Relaxed structures from a DFT study of these cases:
- the reaction C3H9Si* + H2O → C3H10OSi + H* at a full inhibitor layer of (dimethylamino)trimethylsilane (bound by SiMe3(NMe2) → SiC3H9* + C2H6N*; 1.3 per nm²) on bare C54-TiSi2(001)
- the reaction C3H9Si* + H2O → C3H10Si + OH* at a full inhibitor layer of (dimethylamino)trimethylsilane (bound by SiMe3(NMe2) → SiC3H9* + C2H6N*; 1.3 per nm²) on bare C54-TiSi2(001)
- H2O adsorbed on a full inhibitor layer of (dimethylamino)trimethylsilane (bound by SiMe3(NMe2) → SiC3H9* + C2H6N*; 1.3 per nm²) on bare C54-TiSi2(001)

They can include metastable forms and reference structures, such as a clean host or a free molecule. Learned potentials proposed many of the starting structures, and made any amorphous part.

A slab (C10H30N2Si66Ti32), relaxed in r2SCAN+rVV10 with the first 48 atoms held:
140
Lattice="12.5473 0 0 -1.763 12.492 0 0 0 27.5" pbc="T T F"
Si 4.962 0.254 6
Ti 2.242 0.781 6
Si 12.07 1.307 6
Si 9.447 1.816 6
Ti 6.727 2.342 6
Si 4.008 2.869 6
Si 1.384 3.377 6
Ti 11.212 3.904 6
Si 8.493 4.43 6
Si 5.869 4.939 6
Ti 3.15 5.465 6
Si 0.43 5.992 6
Si 10.354 6.5 6
Ti 7.634 7.027 6
Si 4.915 7.553 6
Si 2.292 8.062 6
Ti -0.428 8.588 6
Si 9.4 9.115 6
Si 6.776 9.623 6
Ti 4.057 10.15 6
Si 1.338 10.676 6
Si -1.286 11.184 6
Ti 8.542 11.711 6
Si 5.822 12.238 6
Ti 0 0 8.127
Si 9.828 0.527 8.127
Si 7.204 1.035 8.127
Ti 4.485 1.562 8.127
Si 1.765 2.088 8.127
Si 11.689 2.596 8.127
Ti 8.97 3.123 8.127
Si 6.25 3.65 8.127
Si 3.627 4.158 8.127
Ti 0.907 4.684 8.127
Si 10.735 5.211 8.127
Si 8.112 5.719 8.127
Ti 5.392 6.246 8.127
Si 2.673 6.773 8.127
Si 0.049 7.281 8.127
Ti 9.877 7.808 8.127
Si 7.158 8.334 8.127
Si 4.534 8.842 8.127
Ti 1.815 9.369 8.127
Si -0.905 9.896 8.127
Si 9.019 10.404 8.127
Ti 6.299 10.931 8.127
Si 3.58 11.457 8.127
Si 0.956 11.965 8.127
Ti 6.261 0.01 10.239
Ti 2.701 3.123 10.219
Ti -0.877 6.22 10.218
Si 0.95 8.254 10.232
Si 7.181 12.049 10.227
Si 3.548 0.546 10.297
Si 0.923 1.054 10.265
Si 8.022 2.092 10.274
Si 5.427 2.55 10.294
Si -0.022 3.671 10.275
Si 9.901 4.142 10.26
Ti 7.169 4.7 10.298
Si 4.463 5.192 10.284
Si 1.865 5.678 10.318
Si 8.95 6.768 10.253
Si 6.324 7.277 10.286
Si 10.818 8.82 10.287
Si 5.357 9.956 10.265
Si 2.702 10.42 10.264
Si 9.852 11.461 10.282
Ti 10.773 1.572 10.385
Ti 3.63 7.786 10.366
Ti 8.087 9.35 10.395
Ti 0.013 10.961 10.384
Si 0.454 9.367 12.249
Si 7.732 3.343 12.342
Ti 9.398 5.462 12.341
Si 11.152 7.441 12.312
Ti 5.817 8.658 12.311
Si 3.072 9.26 12.334
Si 7.587 10.94 12.25
Si 11.477 0.105 12.4
Si 5.725 1.18 12.444
Si 3.153 1.899 12.354
Ti 0.495 2.389 12.372
Ti 5.004 3.859 12.39
Si 2.327 4.342 12.418
Si -0.474 4.932 12.388
Si 4.916 11.234 12.417
Ti 8.443 0.799 12.453
Si 6.649 6.138 12.459
Ti 1.352 6.976 12.477
Ti 10.254 10.076 12.451
Ti 2.172 11.665 12.492
Si 10.334 2.983 12.556
Si 4.103 6.4 12.572
Si 8.63 7.916 12.607
Si -0.312 12.479 12.627
N 9.133 8.898 14.177
N 0.596 11.927 14.208
H 7.236 9.867 14.34
H -0.436 10.074 14.358
H 9.27 0.18 14.686
H 3.2 1.327 14.711
H 7.958 1.418 14.745
H 1.003 6.147 14.667
H 10.866 7.772 14.71
H 1.228 7.936 14.681
Si 3.492 6.752 14.837
Si 10.239 2.511 14.863
C 8.045 9.484 14.972
C -0.007 10.851 15
C 8.953 1.138 15.13
C 1.61 6.978 15.068
C 2.804 0.436 15.196
C 9.994 8.236 15.174
H 12.155 0.981 15.346
H 8.683 4.407 15.345
H 4.019 9.169 15.282
H 3.419 4.318 15.384
H 0.111 2.672 15.482
H 10.374 4.87 15.614
H 5.403 8.124 15.63
H 8.407 10.326 15.574
H 0.742 10.365 15.637
H -0.806 11.246 15.644
C 11.845 1.968 15.696
C 9.643 4.065 15.745
H 5.026 4.996 15.698
H 9.44 7.458 15.715
C 4.315 8.207 15.707
H 7.621 8.734 15.652
H 3.596 0.006 15.818
C 3.952 5.188 15.78
H 1.978 0.74 15.85
H 10.342 8.974 15.906
H 1.378 6.991 16.138
H 8.787 0.921 16.19
H 11.733 1.926 16.785
H 9.519 3.897 16.82
H 3.707 5.284 16.842
H 4.064 8.211 16.773

A slab (C10H32N2OSi66Ti32), relaxed in r2SCAN+rVV10 with the first 48 atoms held:
143
Lattice="12.5473 0 0 -1.763 12.492 0 0 0 27.5" pbc="T T F"
Si 4.962 0.254 6
Ti 2.242 0.781 6
Si 12.07 1.307 6
Si 9.447 1.816 6
Ti 6.727 2.342 6
Si 4.008 2.869 6
Si 1.384 3.377 6
Ti 11.212 3.904 6
Si 8.493 4.43 6
Si 5.869 4.939 6
Ti 3.15 5.465 6
Si 0.43 5.992 6
Si 10.354 6.5 6
Ti 7.634 7.027 6
Si 4.915 7.553 6
Si 2.292 8.062 6
Ti -0.428 8.588 6
Si 9.4 9.115 6
Si 6.776 9.623 6
Ti 4.057 10.15 6
Si 1.338 10.676 6
Si -1.286 11.184 6
Ti 8.542 11.711 6
Si 5.822 12.238 6
Ti 0 0 8.127
Si 9.828 0.527 8.127
Si 7.204 1.035 8.127
Ti 4.485 1.562 8.127
Si 1.765 2.088 8.127
Si 11.689 2.596 8.127
Ti 8.97 3.123 8.127
Si 6.25 3.65 8.127
Si 3.627 4.158 8.127
Ti 0.907 4.684 8.127
Si 10.735 5.211 8.127
Si 8.112 5.719 8.127
Ti 5.392 6.246 8.127
Si 2.673 6.773 8.127
Si 0.049 7.281 8.127
Ti 9.877 7.808 8.127
Si 7.158 8.334 8.127
Si 4.534 8.842 8.127
Ti 1.815 9.369 8.127
Si -0.905 9.896 8.127
Si 9.019 10.404 8.127
Ti 6.299 10.931 8.127
Si 3.58 11.457 8.127
Si 0.956 11.965 8.127
Ti 2.691 3.134 10.242
Ti 11.667 6.23 10.219
Si 0.936 8.281 10.23
Si 5.382 9.914 10.248
Si 7.186 12.041 10.229
Ti 6.271 0.007 10.273
Si 3.572 0.513 10.254
Si 0.906 1.063 10.285
Si 8.017 2.114 10.293
Si 5.417 2.587 10.259
Si -0.026 3.665 10.319
Si 9.914 4.128 10.268
Ti 7.173 4.69 10.277
Si 4.463 5.209 10.277
Si 1.845 5.73 10.275
Si 8.963 6.739 10.268
Si 6.348 7.242 10.285
Ti 3.638 7.795 10.346
Si 10.814 8.819 10.292
Si 2.712 10.407 10.267
Si 9.853 11.47 10.288
Ti 10.761 1.569 10.354
Ti 8.098 9.337 10.409
Ti 0.011 10.966 10.373
Si 0.421 9.399 12.247
Si 3.18 1.756 12.272
Si 2.288 4.534 12.329
Si 11.167 7.459 12.319
Ti 5.865 8.607 12.297
Si 3.079 9.245 12.335
Si 7.566 10.93 12.267
Si 11.437 0.161 12.399
Ti 8.417 0.784 12.442
Si 5.697 1.355 12.365
Si 7.691 3.427 12.396
Ti 4.937 3.88 12.371
Si -0.408 5.052 12.411
Ti 9.467 5.422 12.375
Si 4.962 11.087 12.367
Ti 0.541 2.406 12.462
Si 6.703 6.019 12.476
Si 4.097 6.442 12.548
Ti 1.383 7.032 12.461
Ti 10.232 10.091 12.455
Ti 2.201 11.679 12.475
Si 10.248 2.762 12.591
Si 8.652 7.874 12.611
Si -0.337 12.416 12.619
N 9.127 8.887 14.176
N 0.609 11.938 14.209
H 7.18 9.752 14.325
H -0.252 10.003 14.418
H 7.975 0.111 14.515
O 0.622 2.823 14.621
H 0.339 3.755 14.612
H 0.835 6.587 14.567
H 2.996 1.43 14.674
H 10.916 7.856 14.713
Si 9.797 2.015 14.842
Si 3.453 6.781 14.811
H 7.297 1.664 15.044
C 8.01 9.427 14.964
C 0.097 10.838 15.033
C 8.181 1.028 15.104
H -0.046 2.335 15.126
H 1.373 8.203 15.112
C 2.735 0.498 15.175
C 1.604 7.137 15.151
C 10.018 8.269 15.174
H 11.799 0.448 15.267
H 3.23 4.337 15.307
H 4.205 9.132 15.284
H 8.681 4.173 15.407
H 8.323 10.303 15.544
H 4.895 4.894 15.555
C 3.841 5.159 15.692
H 9.508 7.458 15.71
H 5.464 7.946 15.668
C 4.39 8.144 15.716
H 7.63 8.669 15.659
H 0.88 10.454 15.697
H -0.742 11.178 15.657
H 3.596 0.174 15.77
C 9.513 3.601 15.828
H 10.4 4.242 15.81
H 1.903 0.702 15.863
C 11.08 1.016 15.865
H 10.321 9.023 15.91
H 8.245 0.636 16.124
H 1.401 6.792 16.171
H 10.538 0.285 16.471
H 11.621 1.641 16.587
H 3.656 5.246 16.768
H 4.108 8.176 16.773
H 9.277 3.373 16.873

A slab (C10H32N2OSi66Ti32), relaxed in r2SCAN+rVV10 with the first 48 atoms held:
143
Lattice="12.5473 0 0 -1.763 12.492 0 0 0 27.5" pbc="T T F"
Si 4.962 0.254 6
Ti 2.242 0.781 6
Si 12.07 1.307 6
Si 9.447 1.816 6
Ti 6.727 2.342 6
Si 4.008 2.869 6
Si 1.384 3.377 6
Ti 11.212 3.904 6
Si 8.493 4.43 6
Si 5.869 4.939 6
Ti 3.15 5.465 6
Si 0.43 5.992 6
Si 10.354 6.5 6
Ti 7.634 7.027 6
Si 4.915 7.553 6
Si 2.292 8.062 6
Ti -0.428 8.588 6
Si 9.4 9.115 6
Si 6.776 9.623 6
Ti 4.057 10.15 6
Si 1.338 10.676 6
Si -1.286 11.184 6
Ti 8.542 11.711 6
Si 5.822 12.238 6
Ti 0 0 8.127
Si 9.828 0.527 8.127
Si 7.204 1.035 8.127
Ti 4.485 1.562 8.127
Si 1.765 2.088 8.127
Si 11.689 2.596 8.127
Ti 8.97 3.123 8.127
Si 6.25 3.65 8.127
Si 3.627 4.158 8.127
Ti 0.907 4.684 8.127
Si 10.735 5.211 8.127
Si 8.112 5.719 8.127
Ti 5.392 6.246 8.127
Si 2.673 6.773 8.127
Si 0.049 7.281 8.127
Ti 9.877 7.808 8.127
Si 7.158 8.334 8.127
Si 4.534 8.842 8.127
Ti 1.815 9.369 8.127
Si -0.905 9.896 8.127
Si 9.019 10.404 8.127
Ti 6.299 10.931 8.127
Si 3.58 11.457 8.127
Si 0.956 11.965 8.127
Ti 2.69 3.137 10.222
Ti -0.878 6.229 10.214
Si 0.943 8.269 10.233
Si 5.377 9.92 10.247
Si 7.184 12.042 10.232
Ti 6.259 0.012 10.268
Si 3.548 0.555 10.284
Si 0.908 1.079 10.284
Ti 10.762 1.56 10.344
Si 8.014 2.101 10.287
Si 5.417 2.589 10.264
Si -0.032 3.662 10.32
Si 9.918 4.118 10.267
Ti 7.175 4.691 10.287
Si 4.462 5.208 10.273
Si 1.859 5.702 10.308
Si 8.965 6.733 10.266
Si 6.342 7.25 10.282
Ti 3.633 7.794 10.342
Si 10.817 8.815 10.292
Si 2.703 10.418 10.265
Si 9.855 11.468 10.284
Ti 8.099 9.336 10.405
Ti 0.012 10.974 10.389
Si 3.138 1.881 12.329
Si 11.164 7.451 12.323
Ti 5.861 8.621 12.3
Si 3.079 9.251 12.328
Si 0.428 9.379 12.253
Si 7.587 10.935 12.269
Si 11.453 0.156 12.392
Si 5.652 1.335 12.368
Si 7.707 3.382 12.378
Ti 4.973 3.893 12.38
Si 2.349 4.421 12.389
Si -0.404 5.064 12.4
Ti 9.461 5.405 12.37
Ti 10.227 10.082 12.45
Si 4.952 11.103 12.357
Ti 8.404 0.777 12.454
Ti 0.496 2.414 12.484
Si 6.705 6.075 12.47
Si 4.104 6.458 12.536
Ti 1.402 7.014 12.477
Ti 2.186 11.682 12.48
Si 10.234 2.722 12.59
Si 8.648 7.858 12.6
Si -0.326 12.462 12.618
N 9.078 8.846 14.176
N 0.595 11.947 14.205
H 7.118 9.685 14.293
H -0.379 10.063 14.377
H 7.784 0.144 14.458
H 0.78 6.534 14.503
H 1.378 3.398 14.583
H 3.141 1.373 14.696
O 0.572 2.852 14.687
H 10.891 7.87 14.725
Si 9.796 1.881 14.827
H -0.146 3.501 14.768
Si 3.415 6.87 14.79
C 7.917 9.307 14.946
C 0.008 10.869 15.009
C 8.123 0.985 15.097
C 1.535 7.064 15.126
C 2.768 0.475 15.187
H 7.29 1.685 15.167
H 1.246 8.114 15.192
C 9.974 8.245 15.18
H 3.533 4.421 15.33
H 3.845 9.301 15.274
H 8.807 4.092 15.4
H 9.18 12.234 15.361
H 5.267 8.314 15.631
H 7.513 8.486 15.553
H 8.182 10.132 15.617
H -0.816 11.253 15.626
H 12.04 1.083 15.691
H 5.061 5.236 15.673
C 3.973 5.337 15.737
H 9.484 7.408 15.697
C 4.176 8.345 15.687
H 0.761 10.427 15.674
H 3.573 0.075 15.815
H 1.93 0.756 15.835
C 11.003 0.759 15.755
C 9.588 3.464 15.84
H 10.505 4.06 15.881
H 10.239 8.998 15.93
H 8.245 0.491 16.067
H 1.36 6.611 16.109
H 3.904 8.313 16.748
H 10.709 0.737 16.811
H 3.701 5.408 16.795
H 9.296 3.227 16.868

A slab (C10H30N2Si66Ti32), relaxed in r2SCAN+rVV10 with the first 48 atoms held:
140
Lattice="12.5473 0 0 -1.763 12.492 0 0 0 27.5" pbc="T T F"
Si 4.962 0.254 6
Ti 2.242 0.781 6
Si 12.07 1.307 6
Si 9.447 1.816 6
Ti 6.727 2.342 6
Si 4.008 2.869 6
Si 1.384 3.377 6
Ti 11.212 3.904 6
Si 8.493 4.43 6
Si 5.869 4.939 6
Ti 3.15 5.465 6
Si 0.43 5.992 6
Si 10.354 6.5 6
Ti 7.634 7.027 6
Si 4.915 7.553 6
Si 2.292 8.062 6
Ti -0.428 8.588 6
Si 9.4 9.115 6
Si 6.776 9.623 6
Ti 4.057 10.15 6
Si 1.338 10.676 6
Si -1.286 11.184 6
Ti 8.542 11.711 6
Si 5.822 12.238 6
Ti 0 0 8.127
Si 9.828 0.527 8.127
Si 7.204 1.035 8.127
Ti 4.485 1.562 8.127
Si 1.765 2.088 8.127
Si 11.689 2.596 8.127
Ti 8.97 3.123 8.127
Si 6.25 3.65 8.127
Si 3.627 4.158 8.127
Ti 0.907 4.684 8.127
Si 10.735 5.211 8.127
Si 8.112 5.719 8.127
Ti 5.392 6.246 8.127
Si 2.673 6.773 8.127
Si 0.049 7.281 8.127
Ti 9.877 7.808 8.127
Si 7.158 8.334 8.127
Si 4.534 8.842 8.127
Ti 1.815 9.369 8.127
Si -0.905 9.896 8.127
Si 9.019 10.404 8.127
Ti 6.299 10.931 8.127
Si 3.58 11.457 8.127
Si 0.956 11.965 8.127
Ti 6.262 0.009 10.239
Ti 2.701 3.122 10.222
Ti -0.877 6.22 10.219
Si 0.951 8.252 10.232
Si 7.182 12.048 10.228
Si 3.547 0.547 10.297
Si 0.924 1.054 10.264
Si 8.023 2.091 10.275
Si 5.427 2.549 10.295
Si -0.021 3.669 10.275
Si 9.902 4.142 10.26
Ti 7.169 4.7 10.298
Si 4.463 5.192 10.284
Si 1.866 5.678 10.319
Si 8.95 6.767 10.252
Si 6.324 7.277 10.287
Si 10.818 8.821 10.286
Si 5.356 9.957 10.266
Si 2.701 10.422 10.263
Si 9.852 11.461 10.282
Ti 10.773 1.572 10.385
Ti 3.63 7.786 10.366
Ti 8.088 9.35 10.395
Ti 0.013 10.96 10.383
Si 0.451 9.365 12.246
Si 7.73 3.344 12.343
Ti 9.4 5.461 12.34
Si 11.149 7.445 12.311
Ti 5.814 8.657 12.312
Si 3.071 9.261 12.331
Si 7.584 10.938 12.251
Si 11.475 0.105 12.401
Si 5.728 1.179 12.443
Si 3.156 1.896 12.356
Ti 0.497 2.388 12.37
Ti 5.003 3.859 12.39
Si 2.33 4.343 12.421
Si -0.469 4.928 12.388
Ti 10.253 10.075 12.45
Si 4.916 11.236 12.418
Ti 8.444 0.8 12.454
Si 6.654 6.136 12.46
Ti 1.354 6.977 12.479
Ti 2.17 11.665 12.492
Si 10.335 2.983 12.556
Si 4.103 6.403 12.571
Si 8.63 7.915 12.608
Si -0.317 12.474 12.626
N 9.13 8.895 14.178
N 0.587 11.921 14.207
H 7.233 9.863 14.341
H -0.438 10.063 14.352
H 9.251 0.178 14.684
H 3.175 1.327 14.719
H 7.947 1.424 14.737
H 1.025 6.14 14.663
H 10.862 7.767 14.709
H 1.21 7.933 14.683
Si 3.502 6.802 14.834
Si 10.234 2.505 14.863
C 8.043 9.481 14.973
C -0.014 10.842 14.996
C 8.94 1.138 15.125
C 1.615 6.983 15.066
C 2.792 0.426 15.199
C 9.991 8.23 15.174
H 12.145 0.966 15.344
H 8.689 4.411 15.345
H 3.97 9.24 15.254
H 3.506 4.373 15.412
H 0.104 2.656 15.491
H 10.384 4.862 15.613
H 5.375 8.232 15.625
H 8.405 10.324 15.573
H 0.733 10.358 15.636
H -0.817 11.233 15.636
C 11.836 1.952 15.698
C 9.647 4.062 15.745
H 5.092 5.108 15.708
H 9.437 7.45 15.713
C 4.284 8.289 15.691
H 7.62 8.732 15.655
H 3.593 0 15.813
C 4.012 5.265 15.794
H 1.966 0.714 15.861
H 10.338 8.966 15.908
H 1.383 6.986 16.136
H 8.767 0.923 16.185
H 11.718 1.905 16.786
H 9.523 3.894 16.819
H 4.025 8.299 16.756
H 3.769 5.368 16.856

A slab (C7H22N2Si65Ti32), relaxed in r2SCAN+rVV10 with the first 48 atoms held:
128
Lattice="12.5473 0 0 -1.763 12.492 0 0 0 27.5" pbc="T T F"
Si 4.962 0.254 6
Ti 2.242 0.781 6
Si 12.07 1.307 6
Si 9.447 1.816 6
Ti 6.727 2.342 6
Si 4.008 2.869 6
Si 1.384 3.377 6
Ti 11.212 3.904 6
Si 8.493 4.43 6
Si 5.869 4.939 6
Ti 3.15 5.465 6
Si 0.43 5.992 6
Si 10.354 6.5 6
Ti 7.634 7.027 6
Si 4.915 7.553 6
Si 2.292 8.062 6
Ti -0.428 8.588 6
Si 9.4 9.115 6
Si 6.776 9.623 6
Ti 4.057 10.15 6
Si 1.338 10.676 6
Si -1.286 11.184 6
Ti 8.542 11.711 6
Si 5.822 12.238 6
Ti 0 0 8.127
Si 9.828 0.527 8.127
Si 7.204 1.035 8.127
Ti 4.485 1.562 8.127
Si 1.765 2.088 8.127
Si 11.689 2.596 8.127
Ti 8.97 3.123 8.127
Si 6.25 3.65 8.127
Si 3.627 4.158 8.127
Ti 0.907 4.684 8.127
Si 10.735 5.211 8.127
Si 8.112 5.719 8.127
Ti 5.392 6.246 8.127
Si 2.673 6.773 8.127
Si 0.049 7.281 8.127
Ti 9.877 7.808 8.127
Si 7.158 8.334 8.127
Si 4.534 8.842 8.127
Ti 1.815 9.369 8.127
Si -0.905 9.896 8.127
Si 9.019 10.404 8.127
Ti 6.299 10.931 8.127
Si 3.58 11.457 8.127
Si 0.956 11.965 8.127
Ti 6.277 0.012 10.247
Ti 2.706 3.129 10.218
Si 9.904 4.144 10.24
Ti -0.879 6.231 10.199
Si 0.949 8.257 10.232
Si 7.205 12.014 10.209
Si 3.541 0.549 10.306
Si 0.918 1.064 10.279
Si 8.045 2.092 10.251
Si 5.431 2.549 10.295
Si -0.031 3.69 10.303
Ti 7.177 4.687 10.342
Si 4.465 5.187 10.282
Si 1.865 5.676 10.323
Si 8.957 6.759 10.257
Si 6.325 7.275 10.287
Si 10.824 8.815 10.288
Si 5.354 9.959 10.264
Si 2.699 10.434 10.271
Si 9.859 11.446 10.289
Ti 10.768 1.56 10.357
Ti 3.632 7.79 10.377
Ti 8.092 9.338 10.39
Ti 0.011 10.957 10.384
Si 7.525 10.89 12.249
Ti 9.419 5.44 12.342
Si 11.169 7.427 12.314
Ti 5.799 8.66 12.309
Si 3.075 9.29 12.343
Si 0.478 9.372 12.253
Si 11.364 0.094 12.412
Ti 8.529 0.793 12.367
Si 3.081 1.905 12.359
Ti 0.401 2.372 12.426
Si 10.385 2.997 12.449
Si 7.719 3.237 12.363
Ti 4.984 3.85 12.388
Si 2.289 4.324 12.434
Si -0.483 5.043 12.399
Si 5.762 1.187 12.458
Si 6.641 6.178 12.472
Ti 1.37 6.979 12.48
Ti 10.263 10.074 12.454
Si 4.923 11.273 12.452
Ti 2.16 11.691 12.509
Si 4.087 6.368 12.575
Si 8.641 7.905 12.6
Si -0.392 12.435 12.604
H 11.426 2.515 13.67
N 9.141 8.888 14.167
N 0.509 11.933 14.199
H 7.228 9.825 14.338
H -0.449 10.037 14.343
H 0.916 6.343 14.587
H 3.08 1.345 14.719
H 10.895 7.793 14.703
Si 3.478 6.758 14.837
H 1.298 8.075 14.897
C 8.048 9.463 14.967
C -0.108 10.859 14.984
C 1.607 7.044 15.101
C 2.609 0.482 15.189
C 10.006 8.224 15.162
H 4.075 9.167 15.259
H 3.374 4.328 15.407
H -0.971 11.24 15.548
H 5.43 8.081 15.605
H 8.398 10.317 15.556
H 1.711 0.826 15.719
H 4.994 4.986 15.694
H 9.464 7.42 15.677
C 4.345 8.199 15.688
H 7.643 8.71 15.654
H 0.609 10.431 15.695
C 3.923 5.194 15.785
H 3.31 0.071 15.922
H 10.322 8.954 15.914
H 1.387 6.853 16.156
H 3.693 5.308 16.849
H 4.103 8.219 16.756

A slab (C7H22N2Si65Ti32), relaxed in r2SCAN+rVV10 with the first 48 atoms held:
128
Lattice="12.5473 0 0 -1.763 12.492 0 0 0 27.5" pbc="T T F"
Si 4.962 0.254 6
Ti 2.242 0.781 6
Si 12.07 1.307 6
Si 9.447 1.816 6
Ti 6.727 2.342 6
Si 4.008 2.869 6
Si 1.384 3.377 6
Ti 11.212 3.904 6
Si 8.493 4.43 6
Si 5.869 4.939 6
Ti 3.15 5.465 6
Si 0.43 5.992 6
Si 10.354 6.5 6
Ti 7.634 7.027 6
Si 4.915 7.553 6
Si 2.292 8.062 6
Ti -0.428 8.588 6
Si 9.4 9.115 6
Si 6.776 9.623 6
Ti 4.057 10.15 6
Si 1.338 10.676 6
Si -1.286 11.184 6
Ti 8.542 11.711 6
Si 5.822 12.238 6
Ti 0 0 8.127
Si 9.828 0.527 8.127
Si 7.204 1.035 8.127
Ti 4.485 1.562 8.127
Si 1.765 2.088 8.127
Si 11.689 2.596 8.127
Ti 8.97 3.123 8.127
Si 6.25 3.65 8.127
Si 3.627 4.158 8.127
Ti 0.907 4.684 8.127
Si 10.735 5.211 8.127
Si 8.112 5.719 8.127
Ti 5.392 6.246 8.127
Si 2.673 6.773 8.127
Si 0.049 7.281 8.127
Ti 9.877 7.808 8.127
Si 7.158 8.334 8.127
Si 4.534 8.842 8.127
Ti 1.814 9.369 8.127
Si -0.905 9.896 8.127
Si 9.019 10.404 8.127
Ti 6.299 10.93 8.127
Si 3.58 11.457 8.127
Si 0.956 11.965 8.127
Ti 6.263 0.019 10.245
Ti 2.689 3.123 10.226
Si 9.905 4.149 10.245
Ti -0.875 6.224 10.224
Si 0.948 8.263 10.232
Si 7.186 12.051 10.223
Si 3.54 0.543 10.297
Si 0.919 1.057 10.262
Ti 10.77 1.561 10.346
Si 8.003 2.143 10.289
Si 5.419 2.559 10.299
Si -0.029 3.666 10.273
Ti 7.157 4.715 10.261
Si 4.46 5.181 10.287
Si 1.868 5.684 10.32
Si 8.955 6.744 10.261
Si 6.338 7.262 10.297
Si 10.819 8.818 10.289
Si 5.358 9.959 10.273
Si 2.701 10.427 10.266
Si 9.842 11.458 10.285
Ti 3.637 7.784 10.361
Ti 8.087 9.35 10.416
Ti 0.004 10.963 10.378
Si 0.46 9.385 12.245
Si 11.17 7.461 12.316
Ti 5.852 8.653 12.309
Si 3.109 9.272 12.326
Si 7.58 10.973 12.276
Si 11.457 0.116 12.416
Ti 8.447 0.841 12.42
Si 3.134 1.877 12.353
Ti 0.433 2.39 12.364
Si 7.647 3.528 12.412
Ti 4.972 3.846 12.408
Si 2.292 4.352 12.426
Si -0.31 4.985 12.377
Ti 9.475 5.422 12.364
Si 4.925 11.251 12.446
Si 5.711 1.136 12.473
Si 10.116 2.861 12.453
Si 6.725 6.055 12.488
Ti 1.409 7.017 12.493
Ti 10.24 10.07 12.453
Ti 2.156 11.661 12.506
Si 4.138 6.416 12.552
Si 8.642 7.873 12.598
Si -0.332 12.481 12.605
H 9.597 1.819 13.647
N 9.103 8.854 14.17
N 0.526 11.932 14.202
H 7.16 9.732 14.295
H -0.506 10.077 14.323
H 0.903 6.345 14.55
H 3.158 1.314 14.729
H 10.88 7.814 14.725
Si 3.469 6.813 14.804
H 1.253 8.078 14.885
C 7.974 9.386 14.945
C -0.137 10.878 14.975
C 1.587 7.051 15.066
C 2.664 0.463 15.196
C 9.979 8.229 15.178
H 3.987 9.242 15.233
H 3.42 4.387 15.398
H 8.274 10.25 15.546
H -0.988 11.287 15.537
H 5.359 8.198 15.632
H 7.576 8.615 15.616
H 1.781 0.829 15.737
H 5.024 5.084 15.675
H 9.458 7.419 15.704
C 4.269 8.283 15.673
H 0.557 10.415 15.685
C 3.949 5.269 15.766
H 3.357 0.026 15.923
H 10.276 8.978 15.92
H 1.384 6.835 16.12
H 3.985 8.296 16.731
H 3.717 5.389 16.829
